Relaxed crystal structures

Sr2Mn2ZnAs2O2 (I4/mmm), relaxed in r2SCAN:
{"group": "I4/mmm", "cell": {"a": 4.093, "c": 19.046}, "sites": [["Sr", "4e", 0, 0, 0.4159], ["Zn", "2a", 0, 0, 0], ["O", "4c", 0, 0.5, 0], ["Mn", "4d", 0, 0.5, 0.25], ["As", "4e", 0, 0, 0.1708]]}

Sr2MgMn2As2O2 (I4/mmm), relaxed in r2SCAN:
{"group": "I4/mmm", "cell": {"a": 4.097, "c": 18.965}, "sites": [["Sr", "4e", 0, 0, 0.4161], ["Mg", "2a", 0, 0, 0], ["O", "4c", 0, 0.5, 0], ["Mn", "4d", 0, 0.5, 0.25], ["As", "4e", 0, 0, 0.1704]]}

Sr2MgMn2P2O2 (I4/mmm), relaxed in r2SCAN:
{"group": "I4/mmm", "cell": {"a": 4.046, "c": 18.452}, "sites": [["Sr", "4e", 0, 0, 0.4134], ["Mg", "2a", 0, 0, 0], ["O", "4c", 0, 0.5, 0], ["Mn", "4d", 0, 0.5, 0.25], ["P", "4e", 0, 0, 0.1749]]}

Ca2MgMn2P2O2 (I4/mmm), relaxed in r2SCAN:
{"group": "I4/mmm", "cell": {"a": 3.957, "c": 17.642}, "sites": [["Ca", "4e", 0, 0, 0.4169], ["Mg", "2a", 0, 0, 0], ["O", "4c", 0, 0.5, 0], ["Mn", "4d", 0, 0.5, 0.25], ["P", "4e", 0, 0, 0.1702]]}

Ca2MgMn2P2O2 (I4/mmm), relaxed in r2SCAN:
{"group": "I4/mmm", "cell": {"a": 3.993, "c": 17.841}, "sites": [["Ca", "4e", 0, 0, 0.418], ["Mg", "2a", 0, 0, 0], ["O", "4c", 0, 0.5, 0], ["Mn", "4d", 0, 0.5, 0.25], ["P", "4e", 0, 0, 0.1678]]}

Ca2MgMn2O2N2 (I4/mmm), relaxed in r2SCAN:
{"group": "I4/mmm", "cell": {"a": 3.781, "c": 15.833}, "sites": [["Ca", "4e", 0, 0, 0.4076], ["Mg", "2a", 0, 0, 0], ["O", "4c", 0, 0.5, 0], ["Mn", "4d", 0, 0.5, 0.25], ["N", "4e", 0, 0, 0.1856]]}

Na2MgMn2P2F2 (I4/mmm), relaxed in r2SCAN:
{"group": "I4/mmm", "cell": {"a": 3.999, "c": 16.717}, "sites": [["Na", "4e", 0, 0, 0.402], ["Mg", "2a", 0, 0, 0], ["F", "4c", 0, 0.5, 0], ["Mn", "4d", 0, 0.5, 0.25], ["P", "4e", 0, 0, 0.1663]]}

Na2MgMn2P2H2 (I4/mmm), relaxed in r2SCAN:
{"group": "I4/mmm", "cell": {"a": 3.999, "c": 16.667}, "sites": [["Na", "4e", 0, 0, 0.4013], ["Mg", "2a", 0, 0, 0], ["H", "4c", 0, 0.5, 0], ["Mn", "4d", 0, 0.5, 0.25], ["P", "4e", 0, 0, 0.1662]]}

K2MgMn2P2F2 (I4/mmm), relaxed in r2SCAN:
{"group": "I4/mmm", "cell": {"a": 4.145, "c": 17.712}, "sites": [["K", "4e", 0, 0, 0.4018], ["Mg", "2a", 0, 0, 0], ["F", "4c", 0, 0.5, 0], ["Mn", "4d", 0, 0.5, 0.25], ["P", "4e", 0, 0, 0.1726]]}

Na2MgMn2P2F2 (I4/mmm), relaxed in HSEsol:
{"group": "I4/mmm", "cell": {"a": 4.013, "c": 16.78}, "sites": [["Na", "4e", 0, 0, 0.4029], ["Mg", "2a", 0, 0, 0], ["F", "4c", 0, 0.5, 0], ["Mn", "4d", 0, 0.5, 0.25], ["P", "4e", 0, 0, 0.1649]]}

La2MgMn2P2N2 (I4/mmm), relaxed in r2SCAN:
{"group": "I4/mmm", "cell": {"a": 4.102, "c": 18.452}, "sites": [["La", "4e", 0, 0, 0.4166], ["Mg", "2a", 0, 0, 0], ["N", "4c", 0, 0.5, 0], ["Mn", "4d", 0, 0.5, 0.25], ["P", "4e", 0, 0, 0.1763]]}

Na2MgMn2P2F2 (Cmce), relaxed in r2SCAN:
{"group": "Cmce", "cell": {"a": 16.797, "b": 5.642, "c": 5.642}, "sites": [["Na", "8d", 0.4006, 0, 0], ["Mg", "4a", 0, 0, 0], ["Mn", "8e", 0.25, 0.25, 0.25], ["P", "8d", 0.1663, 0, 0], ["F", "8f", 0, 0.2093, 0.2907]]}

Na2MgMn2P2F2 (P-3m1), relaxed in r2SCAN:
{"group": "P-3m1", "cell": {"a": 3.964, "c": 11.289}, "sites": [["Mg", "1a", 0, 0, 0], ["P", "2d", "1/3", "2/3", 0.142], ["Mn", "2d", "1/3", "2/3", 0.799], ["F", "2d", "1/3", "2/3", 0.6007], ["Na", "2d", "1/3", "2/3", 0.4]]}

Na2MgMn2P2H2 (Cmce), relaxed in r2SCAN:
{"group": "Cmce", "cell": {"a": 16.682, "b": 5.66, "c": 5.659}, "sites": [["Na", "8d", 0.401, 0, 0], ["Mg", "4a", 0, 0, 0], ["Mn", "8e", 0.25, 0.2499, 0.25], ["P", "8d", 0.1662, 0, 0], ["H", "8f", 0, 0.2236, 0.2764]]}

Sr2MgMn2P2O2 (I-4m2), relaxed in r2SCAN:
{"group": "I-4m2", "cell": {"a": 4.102, "c": 18.534}, "sites": [["Sr", "4e", 0, 0, 0.4116], ["Mn", "2a", 0, 0, 0], ["O", "4f", 0, 0.5, 0.0001], ["Mg", "2c", 0, 0.5, 0.25], ["Mn", "2d", 0, 0.5, 0.75], ["P", "4e", 0, 0, 0.1694]]}

Sr2MgMn2P2O2 (P-3m1), relaxed in r2SCAN:
{"group": "P-3m1", "cell": {"a": 4.127, "c": 11.712}, "sites": [["Mg", "1a", 0, 0, 0], ["P", "2d", "1/3", "2/3", 0.1333], ["Mn", "2d", "1/3", "2/3", 0.8055], ["O", "2d", "1/3", "2/3", 0.6185], ["Sr", "2d", "1/3", "2/3", 0.3886]]}
